Relaxed point defects in Ru6AlOsTi6 (R-3)

Each is one defect in a periodic cell, named by the atoms that it adds and removes. Nearby atoms may have rearranged, and its site needn't be the most stable one. Unless it was free, the lattice is the bulk crystal's, which may come from another functional.

One Ti vacancy (Al4Os4Ru24Ti23), relaxed in r2SCAN:
55
Lattice="5.7172 -3.3008 -7.0653 0 6.6017 -7.0653 5.7172 3.3008 7.0653" pbc="T T T"
Os 5.72 3.29 -11.465
Ru 6.543 0.916 -9.704
Ru 3.26 3.77 -9.717
Ru 7.359 5.194 -9.722
Al 5.715 3.321 -8.84
Ru 4.898 5.671 -7.95
Ru 4.08 1.401 -7.936
Ru 8.182 2.817 -7.939
Ti 6.537 0.972 -7.1
Ti 3.3 3.751 -7.106
Ti 7.32 5.183 -7.106
Ru 4.897 -0.919 -6.191
Os 5.715 3.293 -6.182
Ru 9.781 4.712 -6.183
Ru 2.464 6.131 -6.186
Ti 7.261 -1.424 -5.301
Ti 8.133 2.838 -5.253
Ti 0.807 4.306 -5.332
Ti 4.898 5.628 -5.292
Ti 9.059 7.107 -5.293
Ti 4.137 1.376 -5.214
Ru 6.563 0.944 -4.434
Ru 3.251 3.781 -4.426
Ru 7.363 5.204 -4.429
Ti 9.006 0.45 -3.568
Ti 1.607 1.866 -3.571
Ti 6.542 7.586 -3.581
Al 5.722 3.312 -3.534
Ti 9.834 4.744 -3.488
Ti 2.413 6.154 -3.497
Ru 4.897 5.683 -2.651
Ru 4.061 1.422 -2.645
Ru 8.185 2.828 -2.64
Ti 6.482 0.931 -1.857
Ti 2.484 -0.473 -1.777
Ti 3.309 3.736 -1.812
Ti 7.335 5.198 -1.817
Ti 10.614 2.318 -1.703
Ti 4.092 8.04 -1.737
Ru 8.957 0.48 -0.881
Ru 1.649 1.887 -0.881
Os 5.725 3.297 -0.886
Ru 6.538 7.537 -0.887
Ti 4.107 1.426 0.037
Ti 8.13 2.842 0.035
Ti 4.907 5.63 0.035
Al 5.719 9.898 -0.002
Ru 6.543 0.926 0.871
Ru 3.259 3.77 0.877
Ru 7.372 5.206 0.875
Al 5.729 3.304 1.769
Ru 4.07 1.403 2.642
Ru 8.172 2.834 2.644
Ru 4.897 5.68 2.655
Os 5.714 3.302 4.422

One Ru vacancy (Al4Os4Ru23Ti24), relaxed in r2SCAN:
55
Lattice="5.7172 -3.3008 -7.0653 0 6.6017 -7.0653 5.7172 3.3008 7.0653" pbc="T T T"
Os 5.718 3.29 -11.473
Ru 6.545 0.912 -9.708
Ru 3.25 3.788 -9.727
Ru 7.352 5.193 -9.73
Al 5.723 3.305 -8.825
Ru 4.894 5.677 -7.958
Ru 4.079 1.404 -7.943
Ru 8.184 2.815 -7.943
Ti 6.523 0.961 -7.095
Ti 3.298 3.757 -7.1
Ti 7.321 5.173 -7.103
Al 5.707 -3.287 -7.05
Os 5.721 3.297 -6.183
Ru 9.791 4.705 -6.177
Ru 2.462 6.124 -6.18
Ti 7.232 -1.424 -5.372
Ti 9.075 7.122 -5.371
Ti 4.136 1.361 -5.293
Ti 8.144 2.853 -5.257
Ti 0.822 4.264 -5.334
Ti 4.903 5.623 -5.264
Ru 6.54 0.928 -4.423
Ru 3.259 3.761 -4.426
Ru 7.377 5.215 -4.428
Ti 9.009 0.454 -3.569
Ti 1.602 1.872 -3.57
Ti 6.536 7.583 -3.577
Ti 4.902 -0.978 -3.537
Al 5.722 3.307 -3.537
Ti 9.832 4.731 -3.492
Ti 2.42 6.148 -3.498
Ru 4.079 1.399 -2.66
Ru 8.196 2.831 -2.636
Ru 4.9 5.678 -2.648
Ti 6.523 0.978 -1.805
Ti 3.306 3.755 -1.812
Ti 7.324 5.174 -1.809
Ti 2.422 -0.458 -1.731
Ti 4.112 8.027 -1.73
Ti 10.619 2.319 -1.637
Ru 8.95 0.471 -0.893
Ru 1.66 1.898 -0.891
Os 5.728 3.299 -0.881
Ru 6.537 7.529 -0.885
Ti 4.11 1.434 0.044
Ti 8.165 2.84 0.049
Ti 4.9 5.619 0.045
Ru 6.539 0.93 0.876
Ru 3.245 3.775 0.885
Ru 7.366 5.196 0.881
Al 5.71 3.3 1.772
Ru 4.054 1.403 2.648
Ru 8.179 2.829 2.648
Ru 4.896 5.674 2.675
Os 5.706 3.306 4.433

One Os vacancy (Al4Os3Ru24Ti24), relaxed in r2SCAN:
55
Lattice="5.7172 -3.3008 -7.0653 0 6.6017 -7.0653 5.7172 3.3008 7.0653" pbc="T T T"
Al 5.717 3.301 -14.104
Ru 6.537 0.916 -9.722
Ru 3.242 3.784 -9.722
Ru 7.373 5.203 -9.722
Al 5.717 3.301 -8.858
Ru 4.073 1.419 -7.959
Ru 8.169 2.817 -7.959
Ru 4.91 5.666 -7.959
Ti 6.534 0.973 -7.092
Ti 3.293 3.757 -7.092
Ti 7.324 5.172 -7.092
Ru 4.898 -0.916 -6.174
Os 5.717 3.301 -6.185
Ru 9.779 4.699 -6.174
Ru 2.475 6.119 -6.174
Ti 7.28 -1.484 -5.319
Ti 4.111 1.435 -5.254
Ti 8.136 2.843 -5.254
Ti 0.792 4.339 -5.319
Ti 4.904 5.625 -5.254
Ti 9.079 7.047 -5.319
Ru 6.541 0.919 -4.417
Ru 3.243 3.779 -4.417
Ru 7.368 5.205 -4.417
Ti 9.015 0.458 -3.577
Ti 1.606 1.866 -3.577
Ti 6.531 7.579 -3.577
Ti 4.925 -1.039 -3.512
Al 5.717 3.301 -3.533
Ti 9.871 4.785 -3.512
Ti 2.355 6.156 -3.512
Ru 4.077 1.386 -2.65
Ru 8.196 2.838 -2.65
Ru 4.879 5.679 -2.65
Ti 6.537 0.976 -1.807
Ti 3.294 3.754 -1.807
Ti 7.321 5.173 -1.807
Ti 2.424 -0.456 -1.74
Ti 10.618 2.327 -1.74
Ti 4.11 8.031 -1.74
Ru 8.983 0.484 -0.873
Ru 1.645 1.881 -0.873
Os 5.717 3.301 -0.883
Ru 6.524 7.538 -0.873
Ti 4.113 1.429 0.041
Ti 8.141 2.848 0.041
Ti 4.898 5.626 0.041
Ru 6.555 0.923 0.884
Ru 3.238 3.764 0.884
Ru 7.358 5.216 0.884
Al 5.717 3.301 1.767
Ru 4.066 1.397 2.651
Ru 8.192 2.823 2.651
Ru 4.894 5.683 2.651
Os 5.717 3.301 4.419

One Al vacancy (Al3Os4Ru24Ti24), relaxed in r2SCAN:
55
Lattice="5.7172 -3.3008 -7.0653 0 6.6017 -7.0653 5.7172 3.3008 7.0653" pbc="T T T"
Os 5.717 3.301 -11.474
Ru 6.535 0.921 -9.721
Ru 3.247 3.782 -9.721
Ru 7.369 5.199 -9.721
Al 5.717 3.301 -8.838
Ru 4.07 1.404 -7.95
Ru 8.184 2.822 -7.95
Ru 4.898 5.676 -7.95
Ti 6.534 0.969 -7.106
Ti 3.289 3.759 -7.106
Ti 7.328 5.174 -7.106
Ru 4.895 -0.918 -6.177
Os 5.717 3.301 -6.187
Ru 9.782 4.699 -6.177
Ru 2.474 6.122 -6.177
Ti 7.296 -1.459 -5.363
Ti 0.806 4.314 -5.363
Ti 9.05 7.048 -5.363
Ti 4.122 1.413 -5.266
Ti 8.15 2.863 -5.266
Ti 4.88 5.626 -5.266
Ru 6.546 0.924 -4.418
Ru 3.245 3.772 -4.418
Ru 7.361 5.207 -4.418
Ti 9.016 0.451 -3.57
Ti 1.6 1.869 -3.57
Ti 6.536 7.583 -3.57
Ti 4.898 -0.981 -3.496
Al 5.717 3.301 -3.533
Ti 9.835 4.732 -3.496
Ti 2.419 6.151 -3.496
Ru 4.073 1.395 -2.647
Ru 8.19 2.83 -2.647
Ru 4.889 5.677 -2.647
Ti 6.554 0.975 -1.799
Ti 3.285 3.738 -1.799
Ti 7.312 5.189 -1.799
Ti 2.384 -0.446 -1.702
Ti 10.629 2.288 -1.702
Ti 4.139 8.061 -1.702
Ru 8.96 0.48 -0.889
Ru 1.652 1.903 -0.889
Os 5.717 3.301 -0.879
Ru 6.539 7.52 -0.889
Ti 4.106 1.427 0.041
Ti 8.145 2.843 0.041
Ti 4.9 5.633 0.041
Ru 6.536 0.925 0.885
Ru 3.251 3.779 0.885
Ru 7.365 5.198 0.885
Al 5.717 3.301 1.773
Ru 4.065 1.402 2.656
Ru 8.187 2.819 2.656
Ru 4.899 5.681 2.656
Os 5.717 3.301 4.409
